Relaxed structures from a DFT study of interstitial Li at the intrinsic stacking fault on (111) in SiC (F-43m)

They can include metastable forms, forms that only their symmetry keeps from distorting, and reference structures, such as a clean host or a free molecule. Many lattices were held, and may come from another functional. Learned potentials proposed many of the starting structures, and made any amorphous part.

A periodic cell with the fault and a point defect at one site (132 C, 1 Li and 132 Si atoms, charge +1), relaxed in r2SCAN:
265
Lattice="9.2362 -5.3325 0 0 10.6651 0 0 0 27.6685" pbc="T T T"
Si 7.686 -2.665 0
Si 3.078 -0.069 0.046
Si 6.165 -0.004 0.001
Si 9.23 0.009 0
Si 1.479 2.701 0.046
Si 4.678 2.701 0.046
Si 7.707 2.667 0
Si 3.078 5.342 0.001
Si 6.163 5.341 0
Si 9.228 5.328 0.002
Si 1.535 7.989 0
Si 4.622 7.989 0
C 7.695 -2.666 1.882
C 0.001 0 1.882
C 3.078 -0.007 1.901
C 6.156 0 1.882
C 9.235 0.001 1.882
C 1.533 2.669 1.901
C 4.624 2.669 1.901
C 7.698 2.666 1.882
C 3.078 5.331 1.882
C 6.158 5.333 1.882
C 1.538 7.997 1.882
C 4.618 7.997 1.882
Si 6.157 -3.555 2.519
Si 9.227 -3.558 2.526
Si 4.624 -0.896 2.526
Si 7.697 -0.889 2.518
Si 3.078 1.777 2.522
Si 6.166 1.775 2.526
Si 7.696 4.443 2.518
Si 1.537 4.452 2.526
Si 4.62 4.452 2.526
Si 0 7.11 2.519
Si 3.078 7.11 2.518
Si 1.532 9.77 2.526
C 6.157 -3.556 4.398
C 9.234 -3.557 4.401
C 4.619 -0.891 4.401
C 7.696 -0.889 4.398
C 3.078 1.777 4.398
C 6.159 1.776 4.401
C 1.539 4.445 4.401
C 4.618 4.445 4.401
C 7.696 4.443 4.397
C 0 7.109 4.398
C 3.078 7.109 4.398
C 1.537 9.775 4.401
Si 6.159 -1.779 5.033
Si 9.235 -1.778 5.032
Si 1.538 0.888 5.032
Si 4.619 0.888 5.032
Si 7.698 0.887 5.032
Si 3.078 3.556 5.032
Si 6.158 3.555 5.032
Si 9.234 3.554 5.032
Si 1.539 6.223 5.033
Si 4.618 6.223 5.032
Si 7.695 6.22 5.032
Si 3.078 8.886 5.032
C 3.078 -1.778 6.911
C 6.158 -1.778 6.912
C 1.539 0.888 6.911
C 4.618 0.888 6.911
C 7.697 0.888 6.912
C 0 3.554 6.911
C 3.078 3.554 6.911
C 6.157 3.554 6.911
C 9.235 3.554 6.912
C 1.539 6.221 6.912
C 4.618 6.221 6.912
C 7.696 6.22 6.912
Si 4.618 -2.667 7.542
Si 7.697 -2.667 7.542
Si 3.078 -0.001 7.542
Si 6.158 -0.001 7.542
Si 1.539 2.666 7.542
Si 4.618 2.666 7.541
Si 7.696 2.665 7.542
Si 0 5.332 7.542
Si 3.079 5.332 7.542
Si 6.157 5.332 7.542
Si 1.539 7.998 7.542
Si -0.001 10.664 7.542
C 4.618 -2.667 9.424
C 7.697 -2.667 9.424
C 0 -0.001 9.423
C 3.078 -0.001 9.424
C 6.157 -0.001 9.424
C 1.539 2.666 9.423
C 4.618 2.666 9.423
C 7.697 2.665 9.424
C 0 5.332 9.424
C 3.078 5.332 9.423
C 6.157 5.332 9.424
C 1.539 7.998 9.424
Si 6.157 -3.555 10.051
Si 1.539 -0.889 10.051
Si 4.618 -0.889 10.051
Si 7.697 -0.889 10.051
Si 0 1.777 10.051
Si 3.078 1.777 10.051
Si 6.157 1.777 10.051
Si 1.539 4.443 10.051
Si 4.618 4.443 10.051
Si 7.696 4.443 10.051
Si 0 7.109 10.051
Si 3.079 7.11 10.051
C 6.157 -3.555 11.935
C 1.539 -0.889 11.935
C 4.618 -0.889 11.935
C 7.697 -0.889 11.935
C 0 1.777 11.935
C 3.078 1.777 11.935
C 6.157 1.777 11.935
C 1.539 4.443 11.935
C 4.618 4.443 11.935
C 7.697 4.443 11.935
C 0 7.11 11.935
C 3.078 7.11 11.934
Si 7.697 -4.444 12.565
Si 3.078 -1.778 12.565
Si 6.157 -1.778 12.565
Si 1.539 0.888 12.565
Si 4.618 0.889 12.565
Si 7.696 0.888 12.565
Si 0 3.555 12.565
Si 3.078 3.555 12.565
Si 6.157 3.555 12.565
Si 1.539 6.221 12.565
Si 4.618 6.221 12.565
Si 0 8.887 12.565
C 7.697 -4.444 14.456
C 3.079 -1.777 14.455
C 6.157 -1.777 14.456
C 1.539 0.889 14.456
C 4.618 0.889 14.456
C 7.697 0.889 14.456
C 0 3.555 14.456
C 3.079 3.555 14.456
C 6.157 3.555 14.456
C 1.539 6.221 14.456
C 4.618 6.221 14.456
C 0 8.888 14.456
Si 6.157 -3.555 15.083
Si 1.539 -0.889 15.083
Si 4.618 -0.889 15.083
Si 7.697 -0.889 15.083
Si 0 1.777 15.083
Si 3.078 1.777 15.083
Si 6.157 1.778 15.083
Si 1.539 4.444 15.083
Si 4.618 4.444 15.083
Si 7.697 4.444 15.083
Si 0 7.11 15.083
Si 3.079 7.11 15.083
C 6.157 -3.555 16.976
C 1.539 -0.888 16.976
C 4.618 -0.888 16.976
C 7.697 -0.888 16.976
C 0 1.778 16.976
C 3.079 1.778 16.977
C 6.157 1.778 16.976
C 1.539 4.444 16.976
C 4.618 4.444 16.976
C 7.697 4.444 16.976
C 0 7.11 16.976
C 3.079 7.11 16.976
Si 7.697 -4.443 17.596
Si 3.079 -1.777 17.596
Si 6.157 -1.777 17.596
Si 1.539 0.889 17.596
Si 4.618 0.889 17.596
Si 7.697 0.889 17.596
Si 0 3.555 17.596
Si 3.079 3.555 17.597
Si 6.157 3.555 17.596
Si 1.539 6.221 17.596
Si 4.618 6.221 17.596
Si 0 8.888 17.596
C 7.697 -4.443 19.486
C 3.079 -1.777 19.487
C 6.157 -1.777 19.486
C 1.539 0.889 19.487
C 4.618 0.889 19.487
C 7.696 0.89 19.486
C 0 3.556 19.487
C 3.079 3.555 19.487
C 6.158 3.556 19.487
C 1.539 6.221 19.486
C 4.618 6.221 19.486
C 0.001 8.888 19.486
Si 7.696 -2.665 20.106
Si -0.001 0 20.106
Si 3.079 0 20.106
Si 6.158 0 20.106
Si 9.235 0.001 20.106
Si 1.539 2.667 20.106
Si 4.618 2.667 20.106
Si 7.698 2.667 20.106
Si 3.079 5.334 20.106
Si 6.159 5.334 20.105
Si 1.539 7.998 20.105
Si 4.618 7.998 20.105
C 7.694 -2.664 21.998
C 0 0.001 22
C 3.079 -0.001 22.003
C 6.158 0 22
C 9.233 0.002 21.998
C 1.538 2.668 22.002
C 4.619 2.667 22.002
C 7.699 2.669 21.998
C 3.078 5.334 22
C 6.16 5.334 21.998
C 1.539 7.996 21.998
C 4.618 7.996 21.998
Si 6.157 -3.555 22.621
Si 9.229 -3.553 22.612
Si 4.62 -0.895 22.612
Si 7.697 -0.888 22.621
Si 3.079 1.778 22.611
Si 6.164 1.779 22.612
Si 1.535 4.45 22.612
Si 4.622 4.449 22.612
Si 7.697 4.445 22.621
Si 0 7.111 22.621
Si 3.078 7.111 22.621
Si 1.537 9.771 22.612
C 6.157 -3.555 24.515
C 9.219 -3.551 24.507
C 4.624 -0.905 24.507
C 7.698 -0.889 24.516
C 3.078 1.778 24.511
C 6.175 1.781 24.506
C 7.696 4.444 24.516
C 1.528 4.458 24.507
C 4.63 4.457 24.506
C -0.001 7.111 24.515
C 3.078 7.111 24.516
C 1.533 9.76 24.507
Si 6.165 -1.785 25.143
Si 9.233 -1.775 25.142
Si 1.479 0.854 25.094
Si 4.678 0.854 25.094
Si 7.707 0.886 25.143
Si 9.228 3.548 25.143
Si 3.079 3.625 25.094
Si 6.161 3.557 25.141
Si 1.536 6.232 25.143
Si 4.621 6.232 25.143
Si 7.686 6.219 25.143
Si 3.079 8.884 25.142
Li 3.078 1.778 26.403
C 7.699 -4.439 27.032
C 6.152 -1.777 27.032
C 9.218 -1.767 27.033
C 1.534 0.886 27.035
C 4.622 0.887 27.035
C 7.693 0.893 27.032
C 3.079 3.56 27.035
C 6.175 3.565 27.033
C 1.537 6.217 27.032
C 4.62 6.217 27.032
C 0.005 8.888 27.032
C 3.079 8.867 27.033

A periodic cell with the fault and a point defect at one site (132 C, 1 Li and 132 Si atoms, charge +1), relaxed in r2SCAN:
265
Lattice="9.2362 -5.3325 0 0 10.6651 0 0 0 27.6685" pbc="T T T"
C 4.619 -2.668 1.878
C 7.698 -2.668 1.878
C 0.001 -0.001 1.878
C 3.08 -0.001 1.878
C 6.158 -0.001 1.878
C 1.54 2.665 1.878
C 4.619 2.665 1.878
C 7.698 2.665 1.878
C 0.001 5.331 1.878
C 3.079 5.331 1.878
C 6.158 5.331 1.878
C 1.54 7.998 1.878
Si 6.158 -3.556 2.504
Si 1.54 -0.89 2.504
Si 4.619 -0.89 2.504
Si 7.698 -0.89 2.504
Si 0.001 1.776 2.504
Si 3.079 1.776 2.504
Si 6.158 1.776 2.504
Si 1.54 4.442 2.504
Si 4.619 4.442 2.504
Si 7.697 4.443 2.504
Si 0.001 7.109 2.504
Si 3.079 7.109 2.504
C 1.54 -0.89 4.391
C 4.619 -0.89 4.391
C 7.698 -0.89 4.391
C 0.001 1.776 4.392
C 3.079 1.776 4.392
C 6.158 1.776 4.391
C 1.54 4.442 4.392
C 4.618 4.442 4.391
C 7.697 4.443 4.391
C 0.001 7.109 4.391
C 3.079 7.109 4.391
C 6.158 7.109 4.391
Si 7.697 -4.445 5.015
Si 3.079 -1.779 5.014
Si 6.159 -1.779 5.014
Si 1.54 0.888 5.015
Si 4.619 0.887 5.015
Si 7.698 0.887 5.014
Si 0.001 3.554 5.015
Si 3.079 3.554 5.015
Si 6.158 3.554 5.014
Si 1.54 6.22 5.015
Si 4.619 6.22 5.014
Si 0.001 8.887 5.014
C 3.079 -1.778 6.903
C 6.159 -1.779 6.903
C 1.54 0.888 6.905
C 4.619 0.888 6.904
C 7.698 0.887 6.903
C 0.001 3.554 6.905
C 3.079 3.554 6.905
C 6.158 3.554 6.903
C 1.54 6.22 6.904
C 4.618 6.22 6.903
C 7.697 6.22 6.904
C 0.001 8.887 6.903
Si 4.619 -2.667 7.523
Si 7.698 -2.667 7.525
Si 0 -0.001 7.525
Si 3.079 -0.001 7.525
Si 6.159 -0.001 7.525
Si 1.54 2.665 7.526
Si 4.619 2.665 7.525
Si 7.697 2.665 7.523
Si 0.001 5.331 7.525
Si 3.079 5.331 7.525
Si 6.157 5.331 7.525
Si 1.54 7.999 7.524
C 4.618 -2.667 9.412
C 7.697 -2.667 9.418
C 0 -0.001 9.418
C 3.079 -0.001 9.418
C 6.159 -0.001 9.416
C 1.54 2.665 9.42
C 4.619 2.665 9.418
C 7.697 2.665 9.412
C 0.001 5.332 9.418
C 3.079 5.332 9.418
C 6.157 5.331 9.416
C 1.54 7.999 9.416
Si 1.54 -0.889 10.037
Si 4.62 -0.891 10.033
Si 7.698 -0.89 10.037
Si -0.001 1.776 10.036
Si 3.08 1.776 10.037
Si 6.16 1.777 10.033
Si 1.54 4.444 10.036
Si 4.618 4.443 10.037
Si 7.696 4.441 10.033
Si -0.001 7.111 10.033
Si 3.08 7.111 10.033
Si 6.155 7.109 10.033
C 9.233 -3.557 11.933
C 1.54 -0.888 11.932
C 4.621 -0.893 11.924
C 7.698 -0.89 11.932
C 3.082 1.776 11.934
C 6.162 1.777 11.924
C 9.234 1.781 11.924
C 1.539 4.447 11.934
C 4.617 4.442 11.932
C 7.694 4.439 11.924
C 3.081 7.114 11.924
C 6.153 7.109 11.924
Si 4.63 0.881 12.537
Si 1.539 6.235 12.537
Si 7.685 6.214 12.537
Si 3.081 -1.776 12.554
Si 6.159 -1.781 12.554
Si 1.539 0.888 12.553
Si 7.7 0.889 12.554
Si 0 3.555 12.553
Si 3.079 3.555 12.553
Si 6.156 3.552 12.554
Si 9.235 3.557 12.554
Si 4.615 6.221 12.554
C 4.657 0.866 14.432
C 7.658 6.198 14.433
C 1.539 6.267 14.432
C 3.082 -1.77 14.452
C 6.163 -1.784 14.452
C 1.539 0.897 14.463
C 7.705 0.887 14.451
C 6.152 3.548 14.452
C 0.007 3.551 14.463
C 3.072 3.551 14.463
C 9.233 3.563 14.452
C 4.61 6.22 14.452
Si 9.159 -3.599 15.026
Si 3.156 1.733 15.026
Si 1.539 4.533 15.026
Si 4.627 -0.902 15.084
Si 7.695 -0.888 15.086
Si 6.173 1.776 15.084
Si 9.229 1.792 15.084
Si 4.62 4.445 15.086
Si 7.688 4.43 15.084
Si 3.086 7.124 15.084
Si 6.141 7.109 15.084
Si 1.539 9.774 15.086
Li 1.539 2.667 16.187
C 6.16 -3.552 16.975
C 9.233 -3.557 16.969
C 4.614 -0.888 16.975
C 7.682 -0.88 16.979
C 3.082 1.776 16.969
C 6.155 1.78 16.975
C 9.235 1.774 16.975
C 1.539 4.448 16.969
C 7.701 4.445 16.975
C 4.633 4.453 16.979
C 3.08 7.107 16.975
C 1.539 9.759 16.979
Si 6.149 -1.776 17.612
Si 9.188 -1.749 17.646
Si 1.539 0.833 17.646
Si 4.623 0.886 17.612
Si 7.692 0.895 17.612
Si 9.233 3.547 17.612
Si 3.127 3.583 17.646
Si 6.166 3.556 17.612
Si 1.539 6.228 17.612
Si 4.623 6.228 17.612
Si 7.691 6.218 17.612
Si 3.082 8.88 17.612
C 7.698 -4.443 19.491
C 3.079 -1.779 19.492
C 6.156 -1.777 19.493
C 9.233 -1.775 19.505
C 1.539 0.885 19.505
C 4.617 0.89 19.491
C 7.696 0.89 19.493
C 3.082 3.557 19.505
C 6.159 3.555 19.493
C 1.539 6.22 19.491
C 4.619 6.223 19.493
C -0.001 8.886 19.493
Si 4.618 -2.666 20.129
Si 7.69 -2.668 20.133
Si 3.084 -0.005 20.133
Si 6.158 0 20.127
Si 9.234 0.007 20.133
Si 1.539 2.667 20.13
Si 4.625 2.664 20.133
Si 7.697 2.666 20.129
Si 3.081 5.34 20.133
Si 6.157 5.333 20.127
Si 9.231 5.328 20.133
Si 1.539 7.999 20.127
C 4.618 -2.666 22.008
C 7.696 -2.667 22.009
C -0.001 -0.001 22.009
C 3.08 -0.001 22.009
C 6.157 0 22.007
C 1.54 2.666 22.007
C 4.619 2.666 22.009
C 7.697 2.666 22.008
C 0 5.334 22.009
C 3.079 5.334 22.009
C 6.158 5.333 22.006
C 1.539 7.998 22.006
Si 6.157 -3.556 22.641
Si 1.539 -0.89 22.64
Si 4.619 -0.889 22.641
Si 7.696 -0.888 22.64
Si -0.001 1.777 22.641
Si 3.08 1.777 22.641
Si 6.159 1.777 22.641
Si 1.539 4.445 22.641
Si 4.619 4.444 22.64
Si 7.696 4.443 22.641
Si 0 7.111 22.641
Si 3.079 7.111 22.641
C 6.158 -3.556 24.521
C 1.54 -0.889 24.521
C 4.619 -0.889 24.521
C 7.697 -0.889 24.521
C 0 1.777 24.521
C 3.079 1.777 24.521
C 6.158 1.777 24.521
C 1.54 4.443 24.521
C 4.619 4.443 24.521
C 7.697 4.443 24.521
C 0 7.11 24.521
C 3.079 7.11 24.521
Si 7.697 -4.444 25.151
Si 3.079 -1.778 25.151
Si 6.158 -1.778 25.151
Si 1.54 0.888 25.151
Si 4.619 0.888 25.151
Si 7.697 0.888 25.151
Si 0 3.555 25.151
Si 3.079 3.555 25.151
Si 6.158 3.554 25.151
Si 1.54 6.221 25.151
Si 4.618 6.221 25.151
Si 0 8.887 25.151
C 7.697 -4.445 27.034
C 3.079 -1.778 27.034
C 6.158 -1.778 27.034
C 1.54 0.888 27.034
C 4.619 0.888 27.034
C 7.698 0.888 27.034
C 0.001 3.554 27.034
C 3.079 3.554 27.034
C 6.158 3.554 27.034
C 1.54 6.22 27.034
C 4.618 6.22 27.034
C 0.001 8.887 27.034
Si 4.619 -2.667 27.662
Si 7.698 -2.667 27.662
Si 0.001 -0.001 27.662
Si 3.079 -0.001 27.662
Si 6.158 -0.001 27.662
Si 1.54 2.665 27.662
Si 4.619 2.665 27.662
Si 7.697 2.665 27.662
Si 0.001 5.332 27.662
Si 3.079 5.332 27.662
Si 6.158 5.332 27.662
Si 1.54 7.998 27.662

A periodic cell with the fault and a point defect at one site (132 C, 1 Li and 132 Si atoms, charge +1), relaxed in r2SCAN:
265
Lattice="9.2362 -5.3325 0 0 10.6651 0 0 0 27.6685" pbc="T T T"
Li 3.078 1.79 0.631
C 9.235 -5.332 1.879
C 4.616 -2.666 1.876
C 7.696 -2.664 1.876
C 3.078 0.013 1.871
C 6.157 0 1.879
C 9.235 0 1.876
C 1.548 2.662 1.87
C 4.608 2.662 1.87
C 7.696 2.668 1.876
C 3.078 5.334 1.879
C 6.157 5.333 1.876
C 1.54 8 1.876
Si 6.157 -3.554 2.513
Si 9.232 -3.558 2.511
Si 4.622 -0.889 2.512
Si 7.696 -0.888 2.512
Si 6.16 1.774 2.512
Si 1.54 4.449 2.512
Si 4.616 4.449 2.512
Si 7.696 4.444 2.513
Si -0.001 7.111 2.513
Si 3.078 7.111 2.513
Si 1.534 9.777 2.512
Si 3.078 1.778 2.665
C 6.156 -3.555 4.394
C 1.539 -0.887 4.395
C 4.616 -0.887 4.395
C 7.697 -0.889 4.394
C 0.001 1.777 4.395
C 6.155 1.777 4.395
C 9.235 1.778 4.394
C 1.539 4.443 4.395
C 4.616 4.443 4.395
C 7.695 4.444 4.394
C 3.078 7.111 4.394
C 3.078 1.778 4.472
Si 6.158 -1.778 5.028
Si 9.234 -1.777 5.029
Si 7.697 0.888 5.028
Si 6.157 3.555 5.03
Si 9.233 3.554 5.028
Si 1.538 6.223 5.028
Si 4.617 6.223 5.028
Si 7.694 6.22 5.028
Si 3.078 8.887 5.029
Si 1.521 0.879 5.053
Si 4.634 0.879 5.053
Si 3.078 3.575 5.053
C 3.078 -1.777 6.909
C 6.157 -1.778 6.909
C 1.534 0.886 6.923
C 4.621 0.886 6.923
C 7.696 0.888 6.909
C -0.001 3.555 6.909
C 3.078 3.56 6.923
C 6.156 3.555 6.909
C 9.235 3.555 6.909
C 1.539 6.222 6.909
C 4.617 6.222 6.909
C 7.695 6.221 6.909
Si 4.618 -2.666 7.541
Si 7.696 -2.667 7.541
Si 3.078 -0.003 7.548
Si 6.161 -0.003 7.548
Si 1.536 2.667 7.548
Si 4.619 2.667 7.548
Si 7.696 2.665 7.541
Si 0 5.332 7.541
Si 3.078 5.337 7.548
Si 6.156 5.332 7.542
Si 9.231 5.33 7.548
Si 1.538 7.999 7.541
C 4.618 -2.667 9.423
C 7.696 -2.667 9.423
C 3.078 -0.001 9.426
C 6.159 -0.002 9.426
C 1.538 2.666 9.426
C 4.618 2.666 9.426
C 7.696 2.665 9.423
C 0 5.332 9.423
C 3.078 5.334 9.426
C 6.156 5.332 9.423
C 9.234 5.331 9.426
C 1.538 7.999 9.423
Si 6.157 -3.556 10.052
Si 9.235 -3.556 10.054
Si 4.618 -0.89 10.054
Si 7.698 -0.89 10.054
Si 3.078 1.777 10.054
Si 6.158 1.777 10.054
Si 1.539 4.444 10.054
Si 4.618 4.444 10.054
Si 7.695 4.442 10.054
Si -0.001 7.109 10.052
Si 3.078 7.111 10.054
Si 1.538 9.775 10.054
C 6.157 -3.556 11.934
C 4.618 -0.89 11.935
C 7.697 -0.89 11.935
C 0 1.777 11.936
C 3.079 1.777 11.936
C 6.157 1.777 11.936
C 1.539 4.443 11.935
C 4.618 4.443 11.936
C 7.696 4.443 11.935
C 0 7.109 11.934
C 3.078 7.11 11.935
C 1.539 9.775 11.936
Si 3.079 -1.778 12.568
Si 6.158 -1.779 12.567
Si 1.539 0.888 12.568
Si 4.618 0.888 12.568
Si 7.697 0.888 12.567
Si 0 3.554 12.568
Si 3.079 3.554 12.568
Si 6.157 3.554 12.568
Si 1.539 6.221 12.567
Si 4.618 6.221 12.567
Si 7.696 6.22 12.567
Si -0.001 8.887 12.567
C 7.697 -4.445 14.456
C 3.079 -1.778 14.457
C 6.158 -1.778 14.456
C 1.54 0.888 14.456
C 4.619 0.888 14.456
C 7.697 0.888 14.456
C 0 3.554 14.457
C 3.079 3.554 14.456
C 6.158 3.554 14.457
C 1.54 6.221 14.456
C 4.618 6.221 14.456
C 0 8.887 14.456
Si 6.158 -3.556 15.085
Si 1.54 -0.89 15.085
Si 4.619 -0.89 15.085
Si 7.697 -0.89 15.085
Si 0 1.777 15.085
Si 3.079 1.777 15.085
Si 6.158 1.777 15.085
Si 1.54 4.443 15.085
Si 4.618 4.443 15.085
Si 7.697 4.443 15.085
Si 0 7.109 15.085
Si 3.079 7.109 15.086
C 6.158 -3.556 16.977
C 1.54 -0.889 16.977
C 4.619 -0.889 16.977
C 7.698 -0.889 16.977
C 0.001 1.777 16.977
C 3.08 1.777 16.976
C 6.158 1.777 16.977
C 1.54 4.443 16.977
C 4.619 4.443 16.977
C 7.698 4.443 16.977
C 0.001 7.109 16.977
C 3.08 7.109 16.977
Si 7.698 -4.444 17.599
Si 3.079 -1.778 17.599
Si 6.158 -1.778 17.599
Si 1.54 0.888 17.598
Si 4.619 0.888 17.598
Si 7.698 0.888 17.599
Si 0.001 3.554 17.599
Si 3.08 3.554 17.598
Si 6.158 3.555 17.599
Si 1.54 6.221 17.599
Si 4.619 6.221 17.599
Si 0.001 8.887 17.599
C 7.698 -4.444 19.488
C 3.08 -1.778 19.488
C 6.158 -1.778 19.488
C 1.541 0.889 19.486
C 4.618 0.889 19.486
C 7.698 0.889 19.488
C 0.001 3.555 19.488
C 3.08 3.554 19.487
C 6.158 3.555 19.488
C 1.54 6.221 19.488
C 4.619 6.221 19.488
C 0.001 8.887 19.488
Si 4.619 -2.666 20.109
Si 7.698 -2.666 20.109
Si 0.002 0 20.107
Si 3.08 0 20.108
Si 6.157 0 20.107
Si 1.54 2.666 20.108
Si 4.619 2.666 20.108
Si 7.698 2.666 20.109
Si 0.001 5.332 20.109
Si 3.08 5.331 20.107
Si 6.158 5.333 20.109
Si 1.54 7.999 20.109
C 4.619 -2.666 22.001
C 7.697 -2.666 22.001
C 0.003 0.001 21.999
C 3.079 0 22
C 6.156 0.001 21.999
C 1.54 2.666 22
C 4.618 2.666 22
C 7.698 2.667 22.001
C 0 5.333 22.001
C 3.079 5.33 21.999
C 6.159 5.333 22.001
C 1.54 7.999 22.001
Si 6.158 -3.555 22.621
Si 1.541 -0.888 22.619
Si 4.618 -0.888 22.619
Si 7.694 -0.886 22.616
Si 0.001 1.778 22.619
Si 3.079 1.778 22.618
Si 6.157 1.778 22.619
Si 1.54 4.443 22.619
Si 4.619 4.443 22.619
Si 7.701 4.446 22.616
Si 0.001 7.11 22.621
Si 3.079 7.106 22.616
C 6.158 -3.554 24.515
C 1.542 -0.888 24.515
C 4.616 -0.888 24.515
C 7.687 -0.882 24.507
C 0.001 1.781 24.515
C 3.079 1.778 24.513
C 6.157 1.781 24.515
C 1.538 4.442 24.515
C 4.62 4.442 24.515
C 7.707 4.45 24.507
C 0 7.111 24.515
C 3.079 7.1 24.508
Si 7.699 -4.439 25.135
Si 6.153 -1.777 25.135
Si 9.222 -1.768 25.111
Si 1.542 0.891 25.133
Si 4.616 0.891 25.133
Si 7.695 0.893 25.135
Si 3.079 3.553 25.133
Si 6.172 3.564 25.111
Si 1.537 6.219 25.135
Si 4.621 6.219 25.135
Si 0.004 8.888 25.135
Si 3.079 8.872 25.112
C 7.706 -4.431 27.028
C 6.143 -1.774 27.028
C 9.174 -1.741 27.004
C 1.551 0.898 27.038
C 4.606 0.898 27.038
C 7.687 0.901 27.028
C 3.078 3.543 27.038
C 6.219 3.592 27.004
C 1.534 6.209 27.028
C 4.622 6.21 27.028
C 3.078 8.821 27.005
C 0.014 8.892 27.028
Si 3.078 -0.136 27.609
Si 1.415 2.738 27.607
Si 4.741 2.739 27.607
Si 7.67 -2.662 27.661
Si 0.002 0.003 27.664
Si 6.155 0.003 27.664
Si 9.22 0.023 27.661
Si 7.723 2.671 27.661
Si 3.078 5.331 27.664
Si 6.173 5.356 27.661
Si 1.529 7.976 27.661
Si 4.628 7.976 27.661
